Relaxed point defects in V3Ni (Pm-3n)

Each is one defect in a periodic cell, named by the atoms that it adds and removes. Nearby atoms may have rearranged, and its site needn't be the most stable one. Unless it was free, the lattice is the bulk crystal's, which may come from another functional.

One V vacancy (Ni16V47, net moment 2.4 μB), relaxed in r2SCAN:
63
Lattice="9.2822 0 0 -4.6411 -9.2806 0.004 4.6411 0.004 -9.2806" pbc="T T T"
V 2.321 -7.929 -9.271
V 6.962 -5.795 -9.277
V 11.603 -3.668 -9.271
V 6.962 -3.463 -9.276
V 4.638 -6.935 -8.12
V 9.285 -6.935 -8.12
V 4.628 -2.32 -8.125
V 9.296 -2.32 -8.125
V 1.165 -9.272 -6.973
V 3.476 -9.272 -6.973
Ni 6.962 -6.956 -6.975
V 1.159 -4.663 -6.959
V 3.482 -4.663 -6.959
Ni 2.321 -2.336 -6.959
Ni 6.962 -2.311 -6.967
V 3.485 -0.001 -6.968
V 10.439 -0.001 -6.968
Ni 2.321 -6.954 -6.907
V 5.797 -4.631 -6.949
V 8.126 -4.631 -6.949
V -0.015 -6.961 -5.806
V 4.656 -6.961 -5.806
V 4.642 -2.32 -5.808
V 9.282 -2.32 -5.808
V 6.962 -5.8 -4.654
V 2.321 -8.125 -4.63
V 6.962 -8.126 -4.639
V 2.321 -5.798 -4.623
Ni 0.001 -4.647 -4.638
Ni 4.64 -4.647 -4.638
V 2.321 -3.481 -4.642
V 6.962 -3.48 -4.628
V 2.321 -1.16 -4.639
V 6.962 -1.158 -4.642
Ni 4.641 -0.004 -4.641
Ni 9.282 -0.004 -4.641
V 0.015 -6.967 -3.47
V 4.627 -6.967 -3.47
V 4.639 -2.322 -3.471
V 9.284 -2.322 -3.471
Ni 6.962 -6.951 -2.364
V -3.475 -9.27 -2.295
V -1.166 -9.27 -2.295
Ni 2.321 -6.957 -2.304
V -1.158 -4.662 -2.32
V 5.799 -4.662 -2.32
V 1.156 -4.637 -2.326
V 3.485 -4.637 -2.326
Ni 2.321 -2.313 -2.307
Ni 6.962 -2.339 -2.321
V 5.795 -0.004 -2.314
V 8.128 -0.004 -2.314
V 0 -6.933 -1.16
V 4.641 -6.933 -1.16
V -0.016 -2.321 -1.15
V 4.657 -2.321 -1.15
Ni 0.008 -9.266 0.005
Ni 4.633 -9.266 0.005
V 2.321 -8.126 -0.001
Ni 0.041 -4.645 0.002
Ni 4.6 -4.645 0.002
V 6.962 -1.186 -0.002
V 2.321 -1.132 0.001

One Ni vacancy (Ni15V48), relaxed in r2SCAN:
63
Lattice="9.2822 0 0 -4.6411 -9.2806 0.004 4.6411 0.004 -9.2806" pbc="T T T"
Ni 9.282 -4.631 -9.278
V 6.965 -3.48 -9.277
V 11.6 -3.48 -9.277
V 6.953 -1.157 -9.274
V 11.611 -1.157 -9.274
V 4.641 -6.965 -8.115
V 9.282 -6.986 -8.116
V 4.641 -2.318 -8.103
V 9.282 -2.311 -8.113
Ni 2.329 -6.957 -6.955
Ni 6.954 -6.957 -6.955
V 1.159 -4.65 -6.966
V 3.481 -4.632 -6.961
V 5.801 -4.632 -6.961
V 8.123 -4.65 -6.966
V 5.811 -0.009 -6.958
V 8.128 0.003 -6.955
V 10.436 0.003 -6.955
V 12.754 -0.009 -6.958
Ni 6.975 -2.328 -6.947
Ni 11.589 -2.328 -6.947
V 0 -6.958 -5.802
V 4.641 -6.95 -5.795
V 4.641 -2.318 -5.794
V 9.282 -2.322 -5.793
Ni 0 -9.277 -4.637
V 2.321 -8.117 -4.636
V 6.961 -8.117 -4.636
V 2.319 -5.792 -4.642
V 6.963 -5.792 -4.642
Ni 0 -4.638 -4.638
Ni 4.641 -4.638 -4.638
V 2.319 -3.484 -4.634
V 6.963 -3.484 -4.634
V 2.321 -1.159 -4.641
V 6.961 -1.159 -4.641
Ni 9.282 0 -4.64
V 0 -6.954 -3.484
V 4.641 -6.958 -3.482
V 4.641 -2.326 -3.481
V 9.282 -2.319 -3.474
V -3.472 -9.268 -2.318
V 3.472 -9.268 -2.318
Ni -2.307 -6.948 -2.329
Ni 2.307 -6.948 -2.329
V 1.159 -4.627 -2.31
V 3.481 -4.645 -2.316
V 5.801 -4.645 -2.316
V 8.123 -4.627 -2.31
Ni 2.328 -2.32 -2.322
Ni 6.954 -2.32 -2.322
V 3.487 0.002 -2.326
V 5.795 0.002 -2.326
V 0 -6.965 -1.163
V 4.641 -6.958 -1.173
V 0 -2.29 -1.16
V 4.641 -2.312 -1.161
V -2.329 -8.119 -0.002
V 2.329 -8.119 -0.002
V -2.318 -5.797 0
V 2.318 -5.797 0
Ni 0 -4.646 0.001
Ni 4.641 0 0
